Relaxed structures: amorphous SiO2/HfO2 with an oxide layer of 75% Cs and 25% Ba

Each slab has the added oxide between SiO2 below and HfO2 above. Learned potentials melted, quenched and relaxed it. DFT then relaxed only its middle, for up to 12 steps.

A slab (Ba2Cs6Hf24O101Si24), relaxed in r2SCAN:
157
Lattice="10.5 0 0 0 10.5 0 0 0 30" pbc="T T F"
O 5.563 3.87 5.048
O 8.309 4.967 5.062
O 2.836 3.386 5.282
O 0.028 6.51 5.321
O 0.514 9.245 5.437
O 0.252 3.848 5.545
O 1.137 1.319 5.74
Si 7.028 4.199 5.75
Si 9.777 5.136 5.784
O 6.629 0.207 5.942
Si 4.324 3.213 5.924
O 9.182 0.542 5.961
O 7.637 2.713 5.958
Si 1.472 2.885 6.018
O 4.456 1.588 6.053
O 4.326 9.26 6.101
Si 0.607 7.782 6.152
Si 0.201 0.11 6.273
Si 5.103 0.162 6.494
Si 7.81 1.194 6.458
O 2.194 7.564 6.47
O 6.644 5.121 7.045
Si 3.623 8.075 7.04
O 4.365 4.037 7.347
O 4.559 6.758 7.254
O 9.522 5.233 7.371
O 10.154 7.907 7.475
O 1.792 2.909 7.61
Si 5.218 5.362 7.813
O 0.399 10.289 7.894
O 5.194 0.178 8.102
O 7.838 1.337 8.059
O 3.38 8.829 8.466
Si 10.381 8.952 8.707
O 3.044 0.951 9.044
O 8.114 3.906 9.049
Si 9.418 4.902 8.977
Si 2.247 2.344 9.087
Si 4.029 10.174 9.104
Si 7.703 2.356 9.296
O 5.427 5.535 9.368
O 9.125 9.416 9.616
O 3.048 3.616 9.73
O 10.4 3.924 9.845
O 9.614 6.292 9.809
O 0.888 8.308 9.769
O 1.728 5.936 10.033
O 6.269 2.52 10.052
O 8.604 1.444 10.283
O 1.161 1.894 10.259
Si 0.499 6.899 10.58
O 4.431 9.746 10.604
Si 8.41 10.364 10.702
Si 2.571 4.781 10.758
Si 5.369 5.854 10.937
O 6.943 9.74 10.872
Si 0.427 3.074 11.12
O 5.689 7.394 11.261
O 3.853 5.5 11.448
Si 6.229 3.096 11.579
O 6.34 4.738 11.645
Si 5.62 9.063 11.556
O 1.609 3.989 11.837
O 0.459 7.165 12.121
O 9.024 0.07 12.203
O 4.779 2.654 12.154
Cs 1.739 10.088 12.216
O 10.019 2.536 12.329
O 7.389 2.423 12.47
Si 8.761 1.592 12.903
O 5.364 9.296 13.085
Si 4.053 2.794 13.585
Cs 3.747 7.183 14.007
O 3.583 1.419 14.182
O 4.092 4.234 14.22
O 8.697 1.31 14.436
Cs 8.867 8.211 14.538
Cs 1.448 4.746 15.802
Ba 5.441 0.472 16.311
Cs 1.856 0.658 16.299
Cs 5.962 4.777 16.299
Ba 9.048 0.765 16.806
O 6.855 8.652 16.753
O 0.004 8.861 16.913
O 0.006 2.812 17.036
O 3.693 2.575 17.233
O 6.915 2.143 17.459
O 5.101 6.95 18.627
O 8.812 7.125 18.622
Hf 7.004 8.219 18.631
O 1.82 7.147 18.728
Hf 0.005 8.363 18.747
O 5.172 9.605 18.743
O 8.694 4.435 18.807
O 1.782 4.479 18.761
O 8.585 9.647 18.834
O 2.038 9.657 18.802
Hf 0.01 3.314 18.881
Hf 3.356 3.103 19.027
O 5.322 4.048 19.019
Hf 7.199 3.054 19.171
Hf 3.525 8.15 19.215
O 9.113 1.907 19.432
O 1.447 1.97 19.427
O 3.786 1.452 20.142
Hf 8.762 5.827 20.334
O 6.961 6.803 20.349
Hf 5.297 0.182 20.437
Hf 1.938 0.325 20.365
Hf 8.598 0.273 20.439
O 6.809 1.485 20.365
Hf 5.278 5.616 20.361
Hf 1.704 5.758 20.388
O 0.007 6.928 20.524
O 3.523 6.827 20.686
O 0.033 9.893 20.654
O 0.03 4.369 20.825
O 3.463 4.325 20.855
O 7.062 4.329 20.907
O 3.554 9.479 20.887
O 6.983 9.48 20.866
O 1.759 0.233 22.51
O 5.264 0.231 22.509
O 8.763 0.234 22.51
O 1.768 5.483 22.523
O 5.267 5.482 22.523
O 8.77 5.488 22.529
O 1.763 2.957 22.715
O 5.266 2.956 22.712
O 8.766 2.96 22.718
O 1.768 8.204 22.707
O 5.266 8.201 22.708
O 8.767 8.206 22.716
Hf 0.016 4.074 23.011
Hf 3.516 4.071 23.004
Hf 7.016 4.074 23.009
Hf 0.018 9.322 22.992
Hf 3.517 9.32 22.99
Hf 7.015 9.319 22.994
Hf 1.763 1.481 24.098
Hf 5.264 1.481 24.097
Hf 8.763 1.481 24.099
Hf 1.769 6.737 24.105
Hf 5.267 6.735 24.106
Hf 8.769 6.738 24.112
O 0.011 0.187 24.467
O 3.514 0.188 24.461
O 7.013 0.187 24.466
O 0.014 2.628 24.532
O 3.514 2.629 24.527
O 7.013 2.629 24.531
O 0.024 5.441 24.487
O 3.519 5.44 24.478
O 7.017 5.44 24.484
O 0.021 7.884 24.526
O 3.517 7.885 24.526
O 7.015 7.883 24.527

A slab (Ba2Cs6Hf24O101Si24), relaxed in r2SCAN:
157
Lattice="10.5 0 0 0 10.5 0 0 0 30" pbc="T T F"
O 8.124 0.929 5.081
O 7.974 6.078 5.225
O 9.106 3.44 5.282
O 7.489 8.835 5.298
O 5.513 0.102 5.394
O 0.269 1.223 5.353
Si 9.298 1.867 5.719
Si 7.098 10.354 5.743
O 2.879 0.58 5.893
O 4.642 2.486 5.986
Si 8.251 4.642 6.003
O 5.643 7.14 6.018
Si 7.268 7.373 5.978
O 6.774 4.021 6.203
O 4.247 4.987 6.24
O 1.047 9.253 6.158
Si 1.318 0.357 6.273
Si 4.408 0.924 6.277
O 2.831 7.26 6.337
Si 5.257 3.793 6.672
Si 4.265 6.544 6.66
Si 1.547 7.996 7.064
O 9.171 1.807 7.339
O 0.276 7.023 7.346
O 7.22 0.104 7.355
O 9.016 5.047 7.393
O 8.074 7.434 7.412
O 1.049 0.831 7.81
O 4.71 0.629 7.867
Si 9.333 6.546 7.967
O 5.75 8.758 8.171
O 5.366 3.629 8.285
O 4.401 6.579 8.282
Si 6.03 10.327 8.408
Si 10.263 1.562 8.492
O 2.059 8.61 8.471
O 2.837 3.448 8.845
O 0.201 2.968 9.114
Si 5.133 7.679 9.166
Si 4.355 3.414 9.546
O 9.622 0.619 9.65
O 9.377 6.521 9.594
Si 1.605 3.273 9.872
O 6.401 0.06 9.958
Si 2.53 8.672 10.009
O 6.315 7.062 10.061
O 4.122 8.463 10.15
O 4.788 2.234 10.425
O 4.411 4.84 10.456
Cs 7.627 3.386 10.634
O 1.281 4.692 10.554
O 1.912 7.327 10.647
O 2.184 10.002 10.837
O 9.736 8.755 10.902
O 1.827 2.143 10.996
Si 9.448 7.175 11.089
Si 9.549 10.363 11.086
Si 1.578 5.973 11.43
Si 6.459 7.361 11.639
Si 6.527 10.474 11.59
O 8.146 0.18 11.811
Si 1.794 0.762 11.845
O 8.037 6.958 11.891
Si 4.392 5.062 12.048
O 0.076 6.401 12.014
O 6.226 8.908 12.04
O 0.18 0.439 12.079
O 2.84 5.61 12.431
O 5.443 6.331 12.409
O 5.778 1.028 12.512
O 4.804 3.779 12.906
O 2.484 0.82 13.268
Si 5.709 2.417 13.487
O 7.209 2.942 13.662
Cs 2.284 8.293 13.722
Cs 7.659 5.622 14.559
Cs 9.328 0.988 14.786
O 4.856 1.984 14.79
Hf 3.157 0.895 15.328
O 4.113 9.562 15.284
Cs 3.665 5.18 15.808
O 1.541 10.269 15.926
O 9.499 8.815 15.996
O 2.317 2.486 16.321
O 1.546 7.124 16.259
O 6.268 4.697 16.711
O 6.748 10.19 16.748
Cs 10.439 4.675 16.772
Hf 0.792 8.729 16.888
Hf 4.965 9.364 17.012
O 6.13 7.601 17.055
Hf 7.969 8.571 17.207
O 4.05 0.78 17.337
Ba 6.325 2.254 17.381
O 8.518 6.668 17.764
Hf 2.769 2.202 18.244
Hf 6.787 5.789 18.177
O 4.134 8.702 18.705
O 4.148 3.502 18.798
O 1.123 3.303 18.859
O 7.732 4.093 18.934
O 0.825 8.786 18.869
O 8.388 9.383 18.87
O 5.521 6.183 19.735
O 2.046 0.998 19.775
O 7.325 1.319 19.994
Hf 4.385 7.931 20.427
Hf 4.265 4.623 20.546
O 3.139 6.276 20.498
Hf 0.946 9.885 20.503
O 10.037 0.941 20.598
Hf 0.853 2.518 20.633
Hf 7.822 3.106 20.588
Ba 0.598 6.376 20.57
Hf 7.97 10.018 20.652
O 6.229 8.916 21.05
O 9.723 3.672 21.128
O 2.6 3.549 21.184
O 6.04 3.706 21.178
O 2.61 8.846 21.155
O 9.71 8.879 21.186
O 0.915 5.015 22.807
O 4.412 5.024 22.805
O 7.911 5.025 22.807
O 0.912 10.265 22.803
O 4.412 10.272 22.8
O 7.912 10.273 22.802
O 0.914 2.49 22.997
O 4.413 2.498 23
O 7.916 2.499 22.995
O 0.912 7.739 22.988
O 4.413 7.746 23.002
O 7.911 7.746 23
Hf 2.662 3.611 23.29
Hf 6.164 3.615 23.285
Hf 9.666 3.613 23.289
Hf 2.661 8.86 23.281
Hf 6.162 8.863 23.287
Hf 9.663 8.862 23.283
Hf 0.912 1.022 24.388
Hf 4.411 1.025 24.386
Hf 7.913 1.029 24.384
Hf 0.912 6.277 24.387
Hf 4.412 6.275 24.391
Hf 7.912 6.278 24.392
O 2.66 2.171 24.818
O 6.165 2.175 24.81
O 9.663 2.174 24.815
O 2.665 4.982 24.761
O 6.16 4.984 24.759
O 9.663 4.984 24.76
O 2.657 7.424 24.813
O 6.163 7.426 24.819
O 9.666 7.426 24.811
O 2.661 10.23 24.753
O 6.159 10.235 24.757
O 9.661 10.232 24.755

A slab (Ba2Cs6Hf24O101Si24), relaxed in r2SCAN:
157
Lattice="10.5 0 0 0 10.5 0 0 0 30" pbc="T T F"
O 7.371 4.934 5.217
O 4.651 5.591 5.189
O 2.756 3.813 5.425
O 6.246 7.569 5.404
O 1.428 1.684 5.464
O 9.384 2.866 5.459
O 9.777 0.232 5.729
Si 6.162 5.963 5.706
O 4.251 1.66 5.891
Si 10.389 1.69 6.033
Si 8.045 3.649 6.045
Si 3.29 5.213 6.008
O 2.093 6.323 6.02
O 6.211 10.37 6.03
Si 2.782 2.344 6.113
O 6.855 2.518 6.069
O 8.3 8.687 6.177
Si 6.706 8.83 6.35
O 0.492 8.458 6.367
Si 5.757 1.38 6.504
Si 9.676 9.382 6.612
Si 1.117 7.121 7.059
O 6.214 5.723 7.312
O 8.59 4.231 7.485
O 3.717 4.89 7.538
O 10.267 6.33 7.544
O 10.495 1.789 7.664
O 2.528 2.356 7.732
O 6.161 8.542 7.847
O 5.701 1.542 8.117
O 9.468 9.701 8.183
O 0.676 4.146 8.349
Si 9.78 4.975 8.311
Si 5.046 5.304 8.343
O 2.06 7.514 8.33
Si 1.121 2.605 8.506
O 5.439 4.013 9.235
O 4.843 6.636 9.247
Si 5.329 8.209 9.181
O 3.966 9.109 9.177
O 1.365 9.944 9.214
Si 2.425 8.713 9.379
Si 5.581 2.4 9.466
Si 10.269 9.732 9.562
O 9.272 5.087 9.844
O 1.314 2.144 10.022
O 10.172 8.242 10.199
O 6.951 2.124 10.299
O 4.366 1.837 10.366
O 6.217 8.482 10.469
O 9.641 0.245 10.664
O 2.192 8.174 10.916
O 0.771 6.051 11.204
Si 0.699 7.636 11.285
Si 9.922 5.084 11.355
Si 1.331 2.57 11.58
O 0.272 3.746 11.75
Si 6.911 1.595 11.83
O 6.693 0.012 12.009
Si 4.114 1.813 11.999
Si 6.545 8.866 12.023
O 2.829 2.917 12.11
Cs 3.974 5.881 12.098
Si 9.639 0.804 12.197
O 8.085 8.31 12.265
O 8.42 1.878 12.421
O 0.627 1.394 12.475
O 5.641 2.38 12.548
O 9.009 5.469 12.559
O 3.742 0.52 12.751
O 0.223 8.05 12.775
O 5.604 8.253 13.115
Si 9.253 8.576 13.327
O 9.451 10.207 13.373
Cs 6.903 5.916 14.341
Cs 2.052 9.741 14.448
Ba 0.711 5.456 14.511
O 3.061 5.79 14.754
O 9.034 7.989 14.786
Cs 5.749 0.002 15.116
Cs 9.171 1.955 15.859
Cs 3.49 3.248 16.612
O 0.595 3.935 16.564
O 0.069 6.616 16.703
Ba 3.74 6.989 16.703
Hf 9.352 8.186 16.832
O 3.641 9.593 16.833
O 0.042 9.74 16.764
O 7.558 9.148 17.067
Hf 0.135 5.038 18.041
O 6.048 3.084 18.175
O 5.749 6.014 18.332
O 8.681 6.258 18.319
O 2.041 1.037 18.432
O 8.934 3.701 18.385
O 9.015 0.928 18.53
O 2.002 5.864 18.469
O 5.546 0.378 18.616
Hf 3.593 10.054 18.679
Hf 0.363 10.335 18.684
Hf 7.183 4.585 18.816
Hf 7.414 10.045 18.848
O 9.433 8.839 19.011
O 4.055 8.202 19.304
O 1.708 8.967 19.283
O 3.814 3.176 19.782
O 0.505 3.4 19.756
Hf 5.55 2.089 19.919
Hf 9.12 2.339 20.008
Hf 5.483 7.026 20.015
Hf 2.154 7.083 19.982
O 7.042 8.428 19.961
Hf 2.137 2.26 20.116
Hf 8.838 7.235 20.066
O 7.271 3.312 20.383
O 0.204 6.391 20.409
O 3.744 0.727 20.528
O 7.344 0.8 20.519
O 0.253 0.865 20.511
O 7.274 5.92 20.537
O 3.789 6.044 20.616
O 2.026 1.984 22.178
O 5.52 1.982 22.172
O 9.029 1.985 22.17
O 2.026 7.232 22.174
O 5.524 7.233 22.174
O 9.027 7.236 22.172
O 2.024 4.71 22.368
O 5.521 4.711 22.363
O 9.023 4.713 22.365
O 2.026 9.959 22.366
O 5.522 9.961 22.37
O 9.026 9.965 22.366
Hf 0.277 0.581 22.659
Hf 3.774 0.579 22.663
Hf 7.274 0.578 22.657
Hf 0.273 5.83 22.658
Hf 3.773 5.831 22.659
Hf 7.273 5.83 22.657
Hf 2.023 3.246 23.76
Hf 5.522 3.245 23.753
Hf 9.024 3.244 23.753
Hf 2.024 8.495 23.757
Hf 5.524 8.494 23.758
Hf 9.025 8.497 23.754
O 0.274 1.955 24.129
O 3.775 1.956 24.132
O 7.275 1.955 24.123
O 0.274 7.207 24.126
O 3.773 7.205 24.13
O 7.275 7.205 24.126
O 0.271 4.396 24.183
O 3.774 4.397 24.185
O 7.271 4.394 24.179
O 0.275 9.648 24.184
O 3.772 9.646 24.19
O 7.274 9.646 24.183

A slab (Ba2Cs6Hf24O101Si24), relaxed in r2SCAN:
157
Lattice="10.5 0 0 0 10.5 0 0 0 31" pbc="T T F"
O 0.847 8.879 5.495
O 0.932 1.259 5.711
O 0.265 6.257 5.822
O 2.784 7.264 5.837
Si 1.23 7.497 6.265
Si 0.783 10.255 6.346
O 1.045 3.868 6.416
O 5.348 8.243 6.447
O 8.918 4.305 6.484
O 4.71 5.647 6.575
Si 10.377 4.962 6.729
Si 4.135 7.156 6.694
Si 1.398 2.364 6.84
O 9.794 10.191 6.942
O 8.168 1.87 7.066
O 2.973 2.084 7.141
O 4.761 0.127 7.232
O 6.418 3.913 7.262
Si 7.937 3.423 7.439
O 7.31 9.97 7.447
O 2.071 10.156 7.364
Si 5.804 9.42 7.516
Si 8.584 0.428 7.689
Si 3.33 0.616 7.771
Si 5.347 4.935 7.891
O 1.03 7.616 7.895
O 0.608 2.029 8.221
O 10.328 5.417 8.291
O 3.703 7.353 8.253
O 4.253 4.157 8.8
O 5.888 6.121 8.913
O 8.192 3.64 9.012
O 5.713 8.797 9.019
Si 0.256 6.779 9.06
O 9.165 0.664 9.211
Si 4.938 7.411 9.31
O 3.46 0.611 9.378
Si 0.014 1.409 9.613
O 9.908 8.024 9.725
O 0.7 0.106 10.333
Si 4.088 3.666 10.326
O 1.206 6.267 10.294
O 2.718 2.828 10.499
O 10.099 2.625 10.597
Si 8.712 3.508 10.554
Si 3.42 1.345 10.798
O 5.019 2.246 10.753
O 4.472 7.383 10.835
Si 10.369 9.218 10.796
O 7.52 2.767 11.336
O 4.451 4.831 11.323
O 8.978 4.899 11.327
O 9.024 9.581 11.567
O 1.032 8.502 11.713
Si 1.251 6.893 11.796
O 6.694 0.358 11.916
Si 6.298 1.916 11.909
Si 4.256 6.275 12.005
O 3.197 0.587 12.097
O 2.703 6.542 12.487
Si 7.839 9.885 12.673
O 0.093 6.349 12.77
Si 9.295 5.295 12.912
O 6.979 8.505 12.933
O 5.336 6.496 13.156
O 5.755 2.461 13.282
O 8.013 6.165 13.487
O 3.263 3.565 13.602
Cs 0.915 1.599 13.757
Si 6.731 7.139 13.786
O 9.759 4.157 13.888
Cs 3.867 9.221 13.886
O 8.479 10.484 13.971
Si 4.488 2.873 14.329
Ba 1.779 5.248 15.005
O 4.152 1.436 15.068
O 5.274 3.839 15.391
O 6.475 7.4 15.354
Cs 7.243 1.353 16.021
Cs 9.671 8.64 16.028
O 3.658 6.437 16.326
Cs 8.156 4.889 16.389
O 2.627 3.5 16.683
O 1.807 0.338 16.849
O 4.694 9.53 16.775
Hf 3.789 0.794 16.97
Hf 5.053 7.485 17.004
O 0.305 5.955 17.092
Hf 4.392 4.081 17.21
O 5.016 2.257 17.671
O 5.83 5.647 17.749
Ba 0.729 3.37 18.289
O 1.236 8.323 18.56
Hf 1.388 10.206 18.717
Hf 0.144 6.622 18.894
O 3.23 0.638 19.017
O 10.25 0.931 19.012
O 4.822 7.643 19.067
O 9.039 7.883 19.07
O 9.349 4.929 19.179
O 3.888 4.472 19.267
Hf 5.532 5.603 19.757
O 1.408 5.489 20.007
O 6.797 4.181 20.134
Cs 6.646 1.462 20.386
O 6.707 9.278 20.504
O 1.611 2.671 20.732
O 1.465 0.015 20.821
Hf 8.499 4.748 20.918
O 6.768 6.774 20.919
Hf 8.353 8.225 20.871
Hf 5.126 8.278 20.922
Hf 3.116 1.192 20.983
Hf 10.348 1.182 20.98
Hf 2.774 4.536 20.985
O 9.363 2.95 21.411
O 4.179 6.234 21.361
O 9.355 9.986 21.448
O 4.103 2.9 21.491
O 9.406 6.503 21.482
O 4.226 10.001 21.472
O 2.832 1.196 23.119
O 8.079 1.194 23.116
O 2.827 4.688 23.122
O 8.076 4.688 23.123
O 2.83 8.187 23.123
O 8.079 8.185 23.121
O 0.105 1.191 23.316
O 5.356 1.189 23.311
O 0.102 4.69 23.325
O 5.354 4.688 23.319
O 0.105 8.187 23.319
O 5.355 8.188 23.316
Hf 4.239 2.938 23.604
Hf 9.489 2.939 23.608
Hf 4.24 6.437 23.606
Hf 9.49 6.439 23.612
Hf 4.243 9.94 23.605
Hf 9.493 9.939 23.603
Hf 1.577 1.19 24.703
Hf 6.827 1.19 24.7
Hf 1.576 4.688 24.708
Hf 6.825 4.688 24.706
Hf 1.576 8.187 24.707
Hf 6.825 8.187 24.704
O 0.427 2.937 25.135
O 2.868 2.938 25.078
O 5.677 2.938 25.129
O 8.118 2.938 25.08
O 0.427 6.441 25.139
O 2.867 6.438 25.076
O 5.677 6.439 25.132
O 8.117 6.439 25.082
O 0.43 9.94 25.13
O 2.87 9.941 25.075
O 5.679 9.941 25.129
O 8.118 9.942 25.07
